Relaxed structures from a DFT study of the Σ5 (210)[001] symmetric tilt grain boundary in rock-salt HfN

They can include metastable forms and reference structures, such as a clean host or a free molecule. Learned potentials proposed many of the starting structures, and made any amorphous part.

One form of the boundary (HfN), relaxed in r2SCAN:
{"group": "Cmcm", "cell": {"a": 4.525, "b": 10.119, "c": 27.278}, "sites": [["Hf", "4c", 0, 0.4809, 0.25], ["Hf", "8f", 0, 0.0481, 0.5563], ["Hf", "8f", 0, 0.1459, 0.6736], ["Hf", "8f", 0, 0.1597, 0.1974], ["Hf", "8f", 0, 0.252, 0.0924], ["Hf", "8f", 0, 0.3494, 0.5177], ["Hf", "8f", 0, 0.4536, 0.6293], ["N", "4c", 0, 0.0254, 0.75], ["N", "8f", 0, 0.046, 0.1298], ["N", "8f", 0, 0.1498, 0.0178], ["N", "8f", 0, 0.2476, 0.5939], ["N", "8f", 0, 0.3484, 0.6983], ["N", "8f", 0, 0.3592, 0.1702], ["N", "8f", 0, 0.4517, 0.0547]]}

One form of the boundary (HfN), relaxed in r2SCAN:
{"group": "Cmce", "cell": {"a": 4.525, "b": 10.119, "c": 26.46}, "sites": [["Hf", "8f", 0, 0.0431, 0.1378], ["Hf", "8f", 0, 0.0469, 0.5578], ["Hf", "8f", 0, 0.15, 0.6696], ["Hf", "8f", 0, 0.1517, 0.0195], ["Hf", "8f", 0, 0.1601, 0.2902], ["Hf", "8f", 0, 0.2458, 0.405], ["N", "8f", 0, 0.0505, 0.9424], ["N", "8f", 0, 0.0524, 0.3658], ["N", "8f", 0, 0.149, 0.4823], ["N", "8f", 0, 0.1543, 0.8296], ["N", "8f", 0, 0.1604, 0.2096], ["N", "8f", 0, 0.25, 0.5969]]}

One form of the boundary (50 Hf and 50 N atoms), relaxed in r2SCAN:
100
Lattice="4.5253 0 0 0 10.1189 0 0 0 26.8361" pbc="T T T"
Hf 3.394 1.057 0.004
Hf 1.131 9.139 0.93
N 3.394 9.104 0.948
N 1.131 4.102 1.044
Hf 3.394 4.089 1.02
Hf 1.131 2.03 1.988
N 3.394 2.095 2.034
N 1.131 7.073 1.981
Hf 3.394 7.066 2.032
N 1.131 0.073 2.987
Hf 3.394 0.071 2.973
N 3.394 5.109 3.094
Hf 1.131 5.079 3.213
Hf 1.131 8.175 3.934
N 1.131 3.022 3.963
Hf 3.394 3.081 4.029
N 3.394 8.053 3.988
N 3.394 1.162 5.08
N 1.131 6.258 5.099
Hf 3.394 6.149 5.193
Hf 1.131 1.213 5.267
N 1.131 9.2 5.8
Hf 3.394 9.246 5.788
Hf 1.131 7.419 7.144
N 1.131 2.105 7.244
Hf 3.394 2.12 7.223
N 3.394 7.323 7.179
Hf 1.131 4.033 8.312
N 3.394 4.014 8.375
N 1.131 9.102 8.573
Hf 3.394 9.175 8.6
Hf 3.394 6.048 9.139
Hf 1.131 1.004 9.243
N 1.131 6.113 9.203
N 3.394 1.073 9.328
Hf 3.394 3.011 10.343
N 1.131 3.051 10.27
Hf 1.131 7.992 10.397
N 3.394 7.994 10.406
Hf 1.131 5.059 11.326
N 3.394 5.064 11.318
Hf 3.394 0.017 11.429
N 1.131 10.1 11.393
Hf 1.131 2.054 12.346
N 3.394 2.046 12.387
N 1.131 7.044 12.432
Hf 3.394 7.064 12.388
N 1.131 4.04 13.391
Hf 3.394 4.026 13.403
Hf 1.131 9.062 13.422
N 3.394 9.074 13.393
Hf 3.394 0.98 14.348
N 1.131 1.015 14.366
Hf 1.131 6.03 14.438
N 3.394 6.017 14.462
N 3.394 3.046 15.399
Hf 3.394 8.089 15.406
Hf 1.131 3.053 15.45
N 1.131 8.024 15.452
Hf 1.131 10.048 16.391
N 3.394 10.046 16.405
N 1.131 5.01 16.512
Hf 3.394 5.04 16.631
Hf 3.394 1.944 17.352
N 1.131 2.066 17.406
Hf 1.131 7.038 17.447
N 3.394 7.097 17.382
N 3.394 3.861 18.517
N 1.131 8.957 18.499
Hf 1.131 3.97 18.611
Hf 3.394 8.906 18.685
Hf 1.131 0.873 19.206
N 3.394 0.919 19.218
Hf 3.394 2.7 20.562
N 1.131 2.796 20.597
Hf 1.131 7.999 20.641
N 3.394 8.014 20.662
Hf 3.394 6.086 21.73
N 1.131 6.105 21.793
Hf 1.131 0.944 22.018
N 3.394 1.017 21.991
N 3.394 4.006 22.621
Hf 1.131 4.07 22.557
N 1.131 9.046 22.746
Hf 3.394 9.115 22.661
N 3.394 7.068 23.688
N 1.131 2.125 23.824
Hf 3.394 2.127 23.815
Hf 1.131 7.108 23.761
N 1.131 5.055 24.736
Hf 3.394 5.06 24.744
N 3.394 0.019 24.811
Hf 1.131 10.102 24.847
Hf 1.131 3.055 25.806
N 3.394 3.075 25.85
N 1.131 8.073 25.805
Hf 3.394 8.065 25.764
N 1.131 1.044 26.811
Hf 1.131 6.093 26.821
N 3.394 6.079 26.809

One form of the boundary (50 Hf and 50 N atoms), relaxed in r2SCAN:
100
Lattice="4.5253 0 0 0 10.1189 0 0 0 26.8547" pbc="T T T"
N 2.263 3.567 0.231
N 0 8.622 0.203
Hf 2.263 8.647 0.222
Hf 0 3.566 0.255
Hf 0 6.619 1.174
N 2.263 6.599 1.219
N 0 1.552 1.26
Hf 2.263 1.558 1.279
N 0 4.553 2.242
Hf 0 9.624 2.227
Hf 2.263 4.542 2.281
N 2.263 9.679 2.259
N 0 7.672 3.233
Hf 2.263 7.672 3.217
N 2.263 2.583 3.339
Hf 0 2.553 3.457
N 0 0.496 4.201
N 2.263 5.528 4.244
Hf 0 5.652 4.18
Hf 2.263 0.552 4.268
N 2.263 8.762 5.334
Hf 2.263 3.62 5.428
N 0 3.732 5.353
Hf 0 8.812 5.518
N 0 6.681 6.042
Hf 2.263 6.729 6.037
N 2.263 4.784 7.413
Hf 0 4.909 7.381
N 0 9.693 7.507
Hf 2.263 9.695 7.482
Hf 0 1.489 8.583
N 2.263 1.489 8.633
N 0 6.567 8.812
Hf 2.263 6.645 8.837
Hf 2.263 3.532 9.377
N 0 3.571 9.447
Hf 0 8.576 9.521
N 2.263 8.666 9.587
N 0 0.518 10.523
Hf 2.263 0.475 10.59
Hf 0 5.47 10.649
N 2.263 5.465 10.655
Hf 0 2.519 11.607
N 2.263 2.523 11.571
N 0 7.57 11.648
Hf 2.263 7.604 11.656
Hf 2.263 4.53 12.633
Hf 0 9.635 12.597
N 0 4.541 12.66
N 2.263 9.59 12.67
N 0 1.497 13.631
Hf 2.263 1.472 13.65
Hf 0 6.553 13.682
N 2.263 6.552 13.659
Hf 0 3.5 14.602
N 2.263 3.52 14.646
N 0 8.567 14.688
Hf 2.263 8.56 14.707
N 2.263 0.44 15.687
Hf 0 0.495 15.654
N 0 5.566 15.669
Hf 2.263 5.577 15.708
Hf 2.263 2.447 16.645
N 0 2.447 16.661
N 2.263 7.536 16.766
Hf 0 7.566 16.884
Hf 0 4.467 17.608
N 0 9.623 17.629
N 2.263 4.591 17.671
Hf 2.263 9.567 17.695
N 2.263 1.357 18.761
N 0 6.387 18.78
Hf 0 1.307 18.945
Hf 2.263 6.499 18.855
N 0 3.438 19.469
Hf 2.263 3.39 19.464
Hf 0 5.21 20.808
N 2.263 5.335 20.841
N 0 0.426 20.934
Hf 2.263 0.424 20.909
Hf 0 8.63 22.011
N 2.263 8.63 22.06
N 0 3.552 22.24
Hf 2.263 3.474 22.264
Hf 2.263 6.587 22.805
Hf 0 1.543 22.949
N 0 6.548 22.875
N 2.263 1.453 23.014
N 0 9.601 23.95
Hf 2.263 9.644 24.017
Hf 0 4.649 24.076
N 2.263 4.654 24.083
Hf 0 7.6 25.035
N 2.263 7.596 24.999
N 0 2.549 25.075
Hf 2.263 2.515 25.083
Hf 0 0.484 26.024
N 2.263 0.529 26.097
N 0 5.578 26.087
Hf 2.263 5.589 26.061

The cleaved cell (26 Hf and 26 N atoms, net moment 1.3 μB), relaxed in r2SCAN:
52
Lattice="4.5253 0 0 -2.2627 5.0595 0 0 0 40.2778" pbc="T T F"
N -1.13 4.157 7.309
Hf 1.133 4.105 7.382
Hf 1.133 0.976 8.278
N 3.396 0.956 8.253
Hf -1.13 2.965 9.168
N 1.133 3.068 9.225
N 1.133 0.015 10.256
Hf 1.133 5.052 10.307
Hf 1.133 2.09 11.241
N 3.396 2.046 11.289
Hf -1.13 4.078 12.314
N 1.133 4.06 12.344
N 1.133 1.042 13.281
Hf 3.396 1.022 13.299
N -1.13 3.042 14.288
Hf 1.133 3.03 14.34
Hf -1.13 5.057 15.337
N 1.133 5.054 15.363
N 1.133 2.086 16.348
Hf 3.396 2.079 16.328
N -1.13 3.972 17.458
Hf 1.133 4.027 17.532
Hf 1.133 0.93 18.192
N 3.396 1.019 18.214
Hf -1.13 2.756 19.62
N 1.133 2.811 19.625
N 3.396 1.036 21.037
Hf 1.133 0.95 21.062
Hf 1.133 4.047 21.701
N -1.13 3.992 21.818
N 1.133 2.097 22.902
Hf 3.396 2.093 22.917
N 3.396 0.013 23.885
Hf 1.133 0.019 23.956
Hf 1.133 3.051 24.902
N -1.13 3.047 24.955
Hf 3.396 1.038 25.954
N 1.133 1.053 25.97
Hf -1.13 4.079 26.942
N 1.133 4.086 26.964
N 3.396 2.052 27.931
Hf 1.133 2.059 27.969
N 1.133 0.028 28.985
Hf 3.396 0.068 29.029
Hf -1.13 3.032 29.945
N 1.133 3.053 30.011
N 3.396 1.064 31.043
Hf 1.133 0.955 31.115
N -1.13 3.995 31.995
Hf 1.133 4.022 31.982
Hf 3.396 2.091 32.888
N 1.133 2.145 32.969
